Relaxed structures from a DFT study of HfCl4 adsorbed on hydroxylated MgO(111), with 13.1 bridging OH per nm²

They can include metastable forms and reference structures, such as a clean host or a free molecule. Learned potentials proposed many of the starting structures, and made any amorphous part.

A slab (Cl4H24HfMg36O48), relaxed in r2SCAN+rVV10 with the first 36 atoms held:
113
Lattice="10.2758 0 0 -5.1379 8.8991 0 0 0 30" pbc="T T F"
H 0.854 1.482 5
H 5.992 1.482 5
H 3.423 2.966 5
H 8.561 2.966 5
H 0.854 4.449 5
H 5.992 4.449 5
H -1.714 5.932 5
H 3.423 5.932 5
H 0.854 7.415 5
H 5.992 7.415 5
H -1.714 8.898 5
H 3.424 8.898 5
O 0.855 1.48 5.954
O 5.993 1.48 5.954
O 3.424 2.963 5.954
O 8.562 2.963 5.954
O 0.855 4.446 5.954
O 5.993 4.446 5.954
O -1.714 5.929 5.954
O 3.424 5.929 5.954
O 0.855 7.412 5.954
O 5.993 7.412 5.954
O -1.714 8.896 5.954
O 3.424 8.896 5.954
Mg 2.567 1.48 7.016
Mg 7.705 1.48 7.016
Mg -0.002 2.963 7.016
Mg 5.136 2.963 7.016
Mg 2.567 4.446 7.016
Mg 7.705 4.446 7.016
Mg -0.002 5.93 7.016
Mg 5.136 5.93 7.016
Mg -2.57 7.413 7.016
Mg 2.567 7.413 7.016
Mg -0.002 8.896 7.016
Mg 5.136 8.896 7.016
O 4.282 1.479 8.235
O 9.419 1.48 8.234
O 1.711 2.963 8.231
O 6.849 2.965 8.235
O -0.857 4.45 8.238
O 4.279 4.446 8.234
O 1.707 5.93 8.238
O 6.848 5.93 8.232
O -0.857 7.41 8.238
O 4.278 7.414 8.235
O -3.428 8.893 8.235
O 1.711 8.897 8.232
Mg 0.851 1.472 9.449
Mg 3.432 2.962 9.449
Mg 8.558 2.955 9.448
Mg 0.856 4.444 9.435
Mg -1.716 5.931 9.44
Mg 3.432 5.929 9.448
Mg 0.854 7.416 9.44
Mg 3.42 0.003 9.452
Mg 5.989 1.486 9.451
Mg 5.988 4.443 9.451
Mg 5.989 7.418 9.45
Mg 3.429 8.898 9.451
O 2.568 1.478 10.641
O 7.706 1.482 10.649
O 5.134 5.93 10.65
O 0.005 2.971 10.651
O 5.136 2.965 10.671
O 2.557 4.444 10.651
O -2.566 4.461 10.655
O -0.002 5.93 10.703
O -2.566 7.399 10.657
O 2.552 7.416 10.654
O 0.008 8.885 10.657
O 5.135 8.896 10.671
Mg 6.849 0.015 11.825
Mg 1.722 2.943 11.809
Mg -0.876 4.406 11.832
Mg 1.755 5.925 11.832
Mg 6.833 5.939 11.825
Mg 1.705 0.017 11.924
Mg 4.266 1.495 11.924
Mg 9.403 1.463 11.933
Mg 6.846 2.948 11.915
Mg 4.301 4.451 11.932
Mg 4.294 7.408 11.915
Mg -0.881 7.452 11.86
O 3.42 0.003 12.904
O 5.989 1.432 12.939
O 0.851 1.539 12.937
O -1.708 2.968 12.914
O 3.374 2.996 12.937
O 6.056 4.476 12.942
O 3.416 5.927 12.915
O -4.24 7.392 12.939
O 3.366 8.856 12.942
O 0.787 4.564 13.071
O -1.525 5.921 13.104
O 0.767 7.246 13.103
H 1.149 3.948 13.745
H -2.213 5.715 13.761
H 1.288 7.74 13.761
H 5.993 1.43 13.897
H 0.889 1.57 13.895
H 3.329 2.979 13.895
H -1.728 3.098 13.869
H 6.066 4.46 13.901
H 3.317 6.01 13.87
H -4.239 7.391 13.897
H -1.639 8.765 13.856
H 3.371 8.839 13.901
Hf 0.056 5.834 14.732
Cl -1.918 4.596 15.647
Cl 2.105 6.946 15.646
Cl -1.07 7.761 15.719
Cl 1.21 3.864 15.791

A slab (Cl4H24HfMg36O48), relaxed in r2SCAN+rVV10 with the first 36 atoms held:
113
Lattice="10.2758 0 0 -5.1379 8.8991 0 0 0 30" pbc="T T F"
H 0.854 1.482 5
H 5.992 1.482 5
H 3.423 2.966 5
H 8.561 2.966 5
H 0.854 4.449 5
H 5.992 4.449 5
H -1.714 5.932 5
H 3.423 5.932 5
H 0.854 7.415 5
H 5.992 7.415 5
H -1.714 8.898 5
H 3.424 8.898 5
O 0.855 1.48 5.954
O 5.993 1.48 5.954
O 3.424 2.963 5.954
O 8.562 2.963 5.954
O 0.855 4.446 5.954
O 5.993 4.446 5.954
O -1.714 5.929 5.954
O 3.424 5.929 5.954
O 0.855 7.412 5.954
O 5.993 7.412 5.954
O -1.714 8.896 5.954
O 3.424 8.896 5.954
Mg 2.567 1.48 7.016
Mg 7.705 1.48 7.016
Mg -0.002 2.963 7.016
Mg 5.136 2.963 7.016
Mg 2.567 4.446 7.016
Mg 7.705 4.446 7.016
Mg -0.002 5.93 7.016
Mg 5.136 5.93 7.016
Mg -2.57 7.413 7.016
Mg 2.567 7.413 7.016
Mg -0.002 8.896 7.016
Mg 5.136 8.896 7.016
O 6.848 0 8.234
O -0.857 1.483 8.238
O 4.278 1.479 8.235
O 1.707 2.963 8.238
O 6.848 2.963 8.232
O -0.857 4.444 8.238
O 4.279 4.447 8.234
O 1.711 5.93 8.231
O 6.849 5.928 8.235
O -0.857 7.413 8.234
O 4.282 7.414 8.235
O -3.427 8.896 8.232
Mg 0.854 1.478 9.44
Mg 3.432 2.964 9.447
Mg 8.559 2.962 9.44
Mg 0.856 4.449 9.435
Mg -1.718 5.938 9.447
Mg 3.432 5.931 9.449
Mg 0.851 7.421 9.449
Mg 5.989 1.475 9.451
Mg 5.988 4.451 9.451
Mg 5.989 7.407 9.45
Mg -1.709 8.895 9.451
Mg 3.42 8.891 9.452
O 5.134 2.963 10.65
O -2.57 7.412 10.648
O 2.568 7.415 10.641
O 0.008 0.008 10.657
O 2.552 1.478 10.654
O 7.71 1.494 10.657
O -0.002 2.963 10.702
O 2.557 4.449 10.651
O 7.709 4.432 10.655
O 0.006 5.922 10.651
O 5.136 5.928 10.671
O -0.003 8.896 10.671
Mg 1.755 2.968 11.831
Mg 6.833 2.954 11.825
Mg -0.876 4.488 11.832
Mg 1.723 5.951 11.808
Mg -3.427 8.878 11.824
Mg 9.394 1.442 11.86
Mg 4.294 1.486 11.915
Mg 4.301 4.442 11.932
Mg -3.43 5.945 11.915
Mg -0.873 7.43 11.932
Mg 4.266 7.399 11.925
Mg 1.705 8.877 11.924
O 3.366 0.037 12.941
O 6.035 1.502 12.939
O 3.415 2.967 12.916
O 6.056 4.417 12.942
O -1.708 5.927 12.913
O 3.374 5.897 12.937
O 0.851 7.355 12.937
O -4.287 7.462 12.939
O 3.42 8.891 12.904
O 0.767 1.646 13.102
O -1.525 2.973 13.103
O 0.787 4.33 13.07
H 1.154 4.943 13.744
H 1.285 1.15 13.76
H 8.064 3.179 13.761
H 3.369 0.055 13.899
H 8.636 0.132 13.856
H 6.036 1.502 13.897
H 3.319 2.882 13.871
H 6.063 4.434 13.901
H -1.726 5.798 13.868
H 3.328 5.912 13.895
H 0.889 7.324 13.895
H -4.282 7.462 13.897
Hf 0.061 3.058 14.732
Cl 2.102 1.93 15.647
Cl -1.902 4.311 15.645
Cl 9.196 1.139 15.718
Cl 1.232 5.019 15.788

A slab (Cl4H24HfMg36O48), relaxed in r2SCAN+rVV10 with the first 36 atoms held:
113
Lattice="10.2758 0 0 -5.1379 8.8991 0 0 0 30" pbc="T T F"
H 0.854 1.482 5
H 5.992 1.482 5
H 3.423 2.966 5
H 8.561 2.966 5
H 0.854 4.449 5
H 5.992 4.449 5
H -1.714 5.932 5
H 3.423 5.932 5
H 0.854 7.415 5
H 5.992 7.415 5
H -1.714 8.898 5
H 3.424 8.898 5
O 0.855 1.48 5.954
O 5.993 1.48 5.954
O 3.424 2.963 5.954
O 8.562 2.963 5.954
O 0.855 4.446 5.954
O 5.993 4.446 5.954
O -1.714 5.929 5.954
O 3.424 5.929 5.954
O 0.855 7.412 5.954
O 5.993 7.412 5.954
O -1.714 8.896 5.954
O 3.424 8.896 5.954
Mg 2.567 1.48 7.016
Mg 7.705 1.48 7.016
Mg -0.002 2.963 7.016
Mg 5.136 2.963 7.016
Mg 2.567 4.446 7.016
Mg 7.705 4.446 7.016
Mg -0.002 5.93 7.016
Mg 5.136 5.93 7.016
Mg -2.57 7.413 7.016
Mg 2.567 7.413 7.016
Mg -0.002 8.896 7.016
Mg 5.136 8.896 7.016
O 6.852 0.003 8.236
O 4.279 1.481 8.232
O 9.418 1.48 8.235
O 1.711 2.962 8.234
O 6.848 2.965 8.236
O -0.858 4.447 8.231
O 4.274 4.447 8.237
O 1.711 5.932 8.234
O 6.848 5.928 8.235
O -0.857 7.413 8.234
O 4.279 7.413 8.232
O -3.424 8.891 8.236
Mg 0.864 1.465 9.442
Mg 8.55 2.952 9.424
Mg 0.871 4.447 9.421
Mg -1.726 5.941 9.423
Mg 0.865 7.429 9.441
Mg 3.424 0.005 9.456
Mg 5.987 1.483 9.463
Mg 3.429 2.96 9.46
Mg 5.976 4.446 9.454
Mg 3.429 5.934 9.459
Mg 5.987 7.412 9.461
Mg 3.425 8.889 9.457
O -0.005 2.972 10.643
O -0.005 5.923 10.644
O 5.143 0.003 10.65
O 2.567 1.473 10.657
O 7.718 1.504 10.68
O 5.128 2.964 10.659
O -2.559 4.447 10.652
O 2.539 4.447 10.674
O 5.128 5.93 10.657
O -2.558 7.389 10.677
O 2.567 7.422 10.658
O 5.142 8.89 10.651
Mg -0.855 4.446 11.716
Mg -0.83 1.472 11.838
Mg -0.83 7.425 11.833
Mg 6.851 0.003 11.931
Mg 4.276 1.482 11.929
Mg 1.706 2.937 11.86
Mg 6.832 2.983 11.889
Mg 4.27 4.447 11.929
Mg 6.829 5.911 11.882
Mg 1.706 5.959 11.858
Mg 4.277 7.413 11.929
Mg -3.425 8.892 11.931
O 8.578 0.058 12.948
O 0.844 1.496 12.904
O 5.983 4.449 12.905
O 0.843 7.397 12.908
O -1.698 8.837 12.944
O 6.016 1.508 12.957
O 3.37 2.974 12.952
O 3.369 5.922 12.95
O -4.258 7.385 12.956
O -1.663 3.126 13.086
O 0.717 4.447 13.061
O -1.665 5.78 13.08
H 8.491 2.425 13.75
H 1.436 4.463 13.729
H -1.818 6.493 13.728
H 8.64 0.055 13.905
H 0.728 1.545 13.858
H 5.99 1.54 13.914
H 3.36 2.972 13.911
H 6.138 4.449 13.857
H 3.346 5.922 13.909
H 0.726 7.371 13.864
H 5.993 7.357 13.913
H -1.635 8.821 13.901
Hf -0.779 4.487 14.736
Cl -0.632 2.159 15.631
Cl -0.784 6.833 15.623
Cl 7.281 4.421 15.74
Cl 1.483 4.578 15.804
